Relaxed structures: Pm-3m AuZn(110) on P42/nmc HfO2(100)

4 cells of AuZn(110) on 3 of HfO2(100), with [001] along [011]; the film is strained by +0.5% and −1.7% in the plane and +0.8% along its normal. The learned potential PET-MAD placed the film on the substrate, for up to three pairs of terminations. DFT then relaxed up to 6 Å on each side of the interface, with the rest of the substrate held and the rest of the film rigid, and the same atoms of each slab alone.

The interface (24 Au, 33 Hf, 66 O and 24 Zn atoms), relaxed in r2SCAN+rVV10:
147
Lattice="3.5642 5.1523 0 -7.1284 5.1523 0 0 0 46.08" pbc="T T F"
O -5.347 6.063 7.093
O -1.782 6.063 7.093
O 1.782 6.063 7.093
O -1.783 3.343 7.159
O 1.781 3.343 7.159
O -1.783 8.495 7.159
Hf -0.001 2.046 7.433
Hf -3.565 7.199 7.433
Hf -0.001 7.199 7.433
Hf -5.346 4.676 8.698
Hf -1.782 4.676 8.698
Hf 1.782 4.676 8.698
O 0.001 0.693 8.945
O -3.563 5.846 8.945
O 0.001 5.846 8.945
O -3.565 3.313 8.992
O -0.001 3.313 8.992
O -3.565 8.465 8.992
O -5.348 4.135 10.758
O -1.784 4.135 10.758
O 1.78 4.135 10.758
O -1.782 1.568 10.914
Hf 0.002 2.522 10.924
O -5.346 6.72 10.914
O -1.782 6.72 10.914
Hf -3.562 7.675 10.924
Hf 0.002 7.675 10.924
O 0 1.038 12.598
O -3.564 3.615 12.598
O 0 3.614 12.598
Hf -5.346 5.152 12.598
Hf -1.782 5.152 12.598
Hf 1.782 5.152 12.598
O -3.564 6.191 12.598
O 0 6.191 12.598
O -3.564 8.767 12.598
O -1.782 1.538 14.38
Hf -3.564 2.576 14.38
Hf 0 2.576 14.38
O -5.346 4.114 14.38
O -1.782 4.114 14.38
O 1.782 4.114 14.38
O -5.346 6.69 14.38
O -1.782 6.69 14.38
Hf -3.564 7.728 14.38
O 0 1.038 16.162
O -3.564 3.615 16.162
O 0 3.614 16.162
Hf -5.346 5.152 16.162
Hf -1.782 5.152 16.162
Hf 1.782 5.152 16.162
O -3.564 6.191 16.162
O 0 6.191 16.162
O -3.564 8.767 16.162
O -1.782 1.538 17.944
Hf -3.564 2.576 17.944
Hf 0 2.576 17.944
O -5.346 4.114 17.944
O -1.782 4.114 17.944
O 1.782 4.114 17.944
O -5.346 6.69 17.944
O -1.782 6.69 17.944
Hf -3.564 7.728 17.944
O 0 1.038 19.726
O -3.564 3.615 19.726
O 0 3.614 19.726
Hf -5.346 5.152 19.726
Hf -1.782 5.152 19.726
Hf 1.782 5.152 19.726
O -3.564 6.191 19.726
O 0 6.191 19.726
O -3.564 8.767 19.726
O -5.34 6.721 21.441
Hf -0.008 7.702 21.449
O -1.792 1.537 21.505
Hf 0.004 2.534 21.458
O -5.351 4.133 21.539
O -1.775 4.121 21.51
O 1.774 4.126 21.521
O -1.779 6.693 21.492
Hf -3.56 7.7 21.466
O 0.013 0.933 23.301
O -3.53 3.522 23.275
O -0.021 3.528 23.299
O -3.562 6.087 23.329
O -3.59 8.678 23.314
Hf -1.804 4.948 23.42
Hf 1.799 4.988 23.398
O -0.011 6.081 23.368
Hf -5.337 4.944 23.499
Hf 0.038 2.36 24.947
Hf -0.03 7.488 24.946
Hf -3.563 7.501 24.982
O -1.847 3.729 25.118
O 1.771 3.771 25.095
O -1.814 6.331 25.139
O -5.356 6.417 25.066
O 1.83 6.39 25.112
O -1.735 8.806 25.062
Zn -1.903 4.951 26.716
Zn 1.874 5.018 26.677
Zn 0.491 1.048 27.845
Au -0.019 3.512 27.83
Zn -4.199 3.66 27.757
Au 0.018 6.386 27.849
Au -3.367 8.826 27.816
Au -3.853 6.163 27.897
Zn -1.733 2.369 29.685
Zn -5.31 4.933 29.974
Zn 0.053 4.945 30.098
Zn -3.485 7.532 30.13
Au 0.983 2.324 30.224
Au -2.577 4.868 30.197
Au 2.684 5.024 30.191
Au -0.838 7.583 30.253
Au -0.833 3.604 32.302
Au -4.406 6.23 32.325
Au 0.956 6.268 32.319
Au -2.596 8.812 32.337
Zn 0.058 1.06 32.389
Zn -3.491 3.677 32.404
Zn 1.841 3.68 32.378
Zn -1.718 6.198 32.379
Zn -1.733 2.376 34.579
Au 0.94 2.376 34.579
Zn -5.298 4.952 34.579
Au -2.624 4.952 34.579
Zn 0.049 4.952 34.579
Au 2.722 4.952 34.579
Zn -3.515 7.528 34.579
Au -0.842 7.528 34.579
Zn 0.049 1.088 36.81
Zn -3.515 3.664 36.81
Au -0.841 3.665 36.776
Zn 1.831 3.664 36.81
Au -4.406 6.241 36.776
Zn -1.733 6.241 36.81
Au 0.941 6.241 36.776
Au -2.623 8.817 36.776
Au 0.941 2.372 39.007
Au -2.623 4.948 39.007
Au 2.723 4.948 39.007
Au -0.841 7.524 39.007
Zn -1.732 2.373 39.107
Zn -5.296 4.949 39.107
Zn 0.05 4.949 39.107
Zn -3.514 7.526 39.107

The strained slab of Pm-3m AuZn(110) alone (24 Au and 24 Zn atoms), relaxed in r2SCAN+rVV10:
48
Lattice="3.5642 5.1523 0 -7.1284 5.1523 0 0 0 25.6" pbc="T T F"
Zn 0.036 1.056 7.188
Zn -3.537 3.645 7.186
Zn 1.811 3.65 7.188
Zn -1.745 6.212 7.189
Au -0.865 3.631 7.255
Au -4.418 6.225 7.259
Au 0.929 6.225 7.253
Au -2.646 8.785 7.254
Zn -1.753 2.354 9.441
Zn -5.322 4.93 9.428
Zn 0.026 4.933 9.424
Zn -3.534 7.51 9.442
Au 0.921 2.356 9.493
Au -2.647 4.93 9.499
Au 2.699 4.931 9.506
Au -0.861 7.508 9.498
Zn 0.028 1.073 11.708
Zn -3.533 3.639 11.709
Au -0.86 3.648 11.676
Zn 1.812 3.636 11.709
Au -4.427 6.213 11.677
Zn -1.755 6.222 11.707
Au 0.918 6.213 11.679
Au -2.642 8.799 11.682
Zn -1.745 2.348 13.91
Au 0.928 2.348 13.91
Zn -5.309 4.924 13.91
Au -2.636 4.924 13.91
Zn 0.037 4.924 13.91
Au 2.71 4.924 13.91
Zn -3.527 7.5 13.91
Au -0.854 7.5 13.91
Zn 0.037 1.06 16.14
Zn -3.527 3.636 16.14
Au -0.853 3.637 16.106
Zn 1.819 3.636 16.14
Au -4.417 6.213 16.106
Zn -1.745 6.212 16.14
Au 0.929 6.213 16.106
Au -2.635 8.789 16.106
Au 0.929 2.344 18.337
Au -2.635 4.92 18.337
Au 2.712 4.92 18.337
Au -0.853 7.496 18.337
Zn -1.744 2.345 18.437
Zn -5.308 4.921 18.437
Zn 0.038 4.921 18.437
Zn -3.526 7.498 18.437
